Relaxed surfaces of MgSnO3 (R-3)

Miller indices refer to the conventional cell with roughly a = 5.2 Å, c = 13.9 Å. A slab's termination, or an adsorbate's site, needn't be the most stable one. Unless it was free, the lattice is the bulk crystal's, which may come from another functional.

A (0001) slab (6 Mg, 18 O and 6 Sn atoms), relaxed in r2SCAN:
30
Lattice="5.2654 0 0 -2.6327 4.56 0 0 0 27.7678" pbc="T T F"
Mg 0 0 7.714
O 1.869 0.066 8.017
O 4.274 1.586 8.017
O 1.755 2.908 8.017
Sn 0 3.04 8.985
Sn 2.633 1.52 9.294
O 0.842 1.654 10.323
O -1.621 3.003 10.323
O 0.779 4.462 10.323
Mg 0 0 11.228
Mg 0 3.04 11.876
O 1.578 0.016 12.733
O 4.462 1.359 12.733
O 1.858 3.185 12.733
Sn 2.633 1.52 13.598
Sn 0 0 14.17
O 3.436 0.161 15.034
O 1.055 1.504 15.034
O 3.408 2.895 15.034
Mg 0 3.04 15.891
Mg 2.633 1.52 16.539
O -0.779 1.618 17.445
O 1.621 3.077 17.445
O -0.842 4.426 17.445
Sn 0 0 18.474
Sn 0 3.04 18.783
O 0.763 1.454 19.751
O -1.755 3.172 19.751
O 0.992 4.494 19.751
Mg 2.633 1.52 20.054

A (10-17) slab (12 Mg, 36 O and 12 Sn atoms), relaxed in r2SCAN:
60
Lattice="5.2654 0 0 -2.6327 11.632 0 0 0 26.2448" pbc="T T F"
O -1.57 8.66 7.242
O 0.835 9.91 7.685
Mg 0.002 11.607 8.069
O -1.893 11.624 8.341
Sn -0.081 8.149 8.453
Sn 2.635 9.734 8.522
O -0.649 6.247 8.705
O 3.542 1.436 8.951
O 1.769 7.938 9.301
O 0.786 2.767 9.555
Mg -0.061 4.564 9.618
Mg 2.824 6.277 9.599
O -1.07 9.22 9.915
Sn -0.054 0.884 10.054
O 3.332 4.325 10.25
O 1.802 10.598 10.346
Sn 2.569 2.427 10.424
O 1.093 5.595 10.889
O 1.726 0.615 11.071
Mg 2.618 8.756 11.275
Mg -0.032 10.386 11.261
O 3.446 6.826 11.457
O 4.192 1.833 11.636
O 0.772 8.5 12.123
Sn 2.638 4.977 12.197
O 1.869 3.115 12.322
Sn 0.022 6.621 12.283
O -1.586 9.794 12.666
O -0.783 4.774 13.009
Mg 2.648 1.306 13.143
Mg -0.015 2.865 13.102
O 0.783 11.029 13.236
O 1.586 6.009 13.579
O 0.764 1.056 13.923
Sn -0.022 9.182 13.962
Sn 2.627 10.826 14.048
O -0.772 7.303 14.122
O 3.707 2.338 14.609
O 1.82 8.977 14.788
Mg 0.032 5.417 14.984
Mg 2.647 7.048 14.97
O 0.907 3.556 15.174
O -1.093 10.208 15.356
Sn 0.064 1.744 15.821
O 3.463 5.205 15.899
O 1.933 11.478 15.995
Sn 2.687 3.287 16.191
O 1.07 6.583 16.33
Mg 2.441 9.526 16.646
Mg 0.061 11.239 16.627
O 1.847 1.404 16.69
O -1.769 7.865 16.944
O 4.356 2.735 17.294
O 0.649 9.556 17.54
Sn 2.631 6.069 17.723
Sn 0.081 7.654 17.791
O 1.893 4.179 17.904
Mg -0.002 4.196 18.176
O -0.835 5.893 18.56
O 1.57 7.143 19.003

A (10-14) slab (8 Mg, 24 O and 8 Sn atoms), relaxed in r2SCAN:
40
Lattice="5.2654 0 0 0 7.6851 0 0 0 25.4173" pbc="T T F"
O 1.03 6.18 7.18
O 1.945 3.399 8.014
O 3.39 7.333 8.029
Sn 2.495 5.333 8.222
Mg 2.545 1.459 8.444
Sn 5.203 6.846 8.691
Mg 0.156 3.189 8.872
O 4.358 4.901 8.927
O 0.676 1.082 9.02
O 3.695 2.179 9.937
O 1.508 5.954 9.913
O 4.472 7.074 10.743
O 0.783 3.23 10.815
Sn 5.241 1.234 11.033
Mg 5.264 5.134 11.153
Mg 2.608 6.669 11.49
Sn 2.628 2.808 11.563
O 1.812 0.858 11.814
O 3.396 4.663 11.876
O 4.199 1.886 12.654
O 1.066 5.8 12.763
O 1.869 3.022 13.541
O 3.454 6.827 13.604
Mg 2.657 1.016 13.927
Sn 2.638 4.877 13.855
Mg 0.002 2.551 14.264
Sn 0.024 6.451 14.384
O 4.482 4.455 14.602
O 0.793 0.611 14.674
O 3.758 1.732 15.505
O 1.57 5.506 15.48
O 4.589 6.603 16.397
O 0.907 2.784 16.491
Mg 5.11 4.496 16.546
Sn 0.063 0.839 16.726
Mg 2.72 6.226 16.973
Sn 2.77 2.352 17.196
O 1.875 0.352 17.388
O 3.32 4.286 17.403
O 4.236 1.505 18.237
